Relaxed structures: Co3PdN

In Co3PdN, one Pd atom in 8 was replaced by Ni, Cu or In. All runs used one cell of 40 atoms, in which the atoms and the lattice relaxed.

Co3PdN (Pm-3m), spin-polarized, relaxed in HSE06:
{"group": "Pm-3m", "cell": {"a": 3.821}, "sites": [["Co", "3c", 0, 0.5, 0.5], ["N", "1b", 0.5, 0.5, 0.5], ["Pd", "1a", 0, 0, 0]]}

Co3PdN (Pm-3m), spin-polarized, relaxed in HSEsol:
{"group": "Pm-3m", "cell": {"a": 3.779}, "sites": [["Co", "3c", 0, 0.5, 0.5], ["N", "1b", 0.5, 0.5, 0.5], ["Pd", "1a", 0, 0, 0]]}

Ni substituting for Pd in Co3PdN (Pm-3m), 1 in 8, spin-polarized, relaxed in r2SCAN:
{"group": "Pm-3m", "cell": {"a": 7.558}, "sites": [["Co", "12i", 0, 0.2441, 0.2441], ["Co", "12j", 0.2495, 0.2495, 0.5], ["N", "8g", 0.2505, 0.2505, 0.2505], ["Ni", "1a", 0, 0, 0], ["Pd", "1b", 0.5, 0.5, 0.5], ["Pd", "3c", 0, 0.5, 0.5], ["Pd", "3d", 0, 0, 0.5]]}

Ni substituting for Pd in Co3PdN (Pm-3m), 1 in 8, spin-polarized, relaxed in PBEsol:
{"group": "Pm-3m", "cell": {"a": 7.463}, "sites": [["Co", "12i", 0, 0.2444, 0.2444], ["Co", "12j", 0.2499, 0.2499, 0.5], ["N", "8g", 0.2502, 0.2502, 0.2502], ["Ni", "1a", 0, 0, 0], ["Pd", "1b", 0.5, 0.5, 0.5], ["Pd", "3c", 0, 0.5, 0.5], ["Pd", "3d", 0, 0, 0.5]]}

Cu substituting for Pd in Co3PdN (Pm-3m), 1 in 8, spin-polarized, relaxed in r2SCAN:
{"group": "Pm-3m", "cell": {"a": 7.563}, "sites": [["Co", "12i", 0, 0.247, 0.247], ["Co", "12j", 0.2497, 0.2497, 0.5], ["Cu", "1a", 0, 0, 0], ["N", "8g", 0.2498, 0.2498, 0.2498], ["Pd", "1b", 0.5, 0.5, 0.5], ["Pd", "3c", 0, 0.5, 0.5], ["Pd", "3d", 0, 0, 0.5]]}

Cu substituting for Pd in Co3PdN (Pm-3m), 1 in 8, spin-polarized, relaxed in PBEsol:
{"group": "Pm-3m", "cell": {"a": 7.467}, "sites": [["Co", "12i", 0, 0.2468, 0.2468], ["Co", "12j", 0.2501, 0.2501, 0.5], ["Cu", "1a", 0, 0, 0], ["N", "8g", 0.2498, 0.2498, 0.2498], ["Pd", "1b", 0.5, 0.5, 0.5], ["Pd", "3c", 0, 0.5, 0.5], ["Pd", "3d", 0, 0, 0.5]]}

Cu substituting for Pd in Co3PdN (Pm-3m), 1 in 8, spin-polarized, relaxed in HSEsol:
{"group": "Pm-3m", "cell": {"a": 7.542}, "sites": [["Co", "12i", 0, 0.2472, 0.2472], ["Co", "12j", 0.249, 0.249, 0.5], ["Cu", "1a", 0, 0, 0], ["N", "8g", 0.2497, 0.2497, 0.2497], ["Pd", "1b", 0.5, 0.5, 0.5], ["Pd", "3c", 0, 0.5, 0.5], ["Pd", "3d", 0, 0, 0.5]]}

In substituting for Pd in Co3PdN (Pm-3m), 1 in 8, spin-polarized, relaxed in r2SCAN:
{"group": "Pm-3m", "cell": {"a": 7.59}, "sites": [["Co", "12i", 0, 0.2514, 0.2514], ["Co", "12j", 0.2495, 0.2495, 0.5], ["In", "1a", 0, 0, 0], ["N", "8g", 0.2513, 0.2513, 0.2513], ["Pd", "1b", 0.5, 0.5, 0.5], ["Pd", "3c", 0, 0.5, 0.5], ["Pd", "3d", 0, 0, 0.5]]}

In substituting for Pd in Co3PdN (Pm-3m), 1 in 8, spin-polarized, relaxed in PBEsol:
{"group": "Pm-3m", "cell": {"a": 7.496}, "sites": [["Co", "12i", 0, 0.2515, 0.2515], ["Co", "12j", 0.2506, 0.2506, 0.5], ["In", "1a", 0, 0, 0], ["N", "8g", 0.2508, 0.2508, 0.2508], ["Pd", "1b", 0.5, 0.5, 0.5], ["Pd", "3c", 0, 0.5, 0.5], ["Pd", "3d", 0, 0, 0.5]]}

In substituting for Pd in Co3PdN (Pm-3m), 1 in 8, spin-polarized, relaxed in HSEsol:
{"group": "Pm-3m", "cell": {"a": 7.578}, "sites": [["Co", "12i", 0, 0.2512, 0.2512], ["Co", "12j", 0.2494, 0.2494, 0.5], ["In", "1a", 0, 0, 0], ["N", "8g", 0.2503, 0.2503, 0.2503], ["Pd", "1b", 0.5, 0.5, 0.5], ["Pd", "3c", 0, 0.5, 0.5], ["Pd", "3d", 0, 0, 0.5]]}
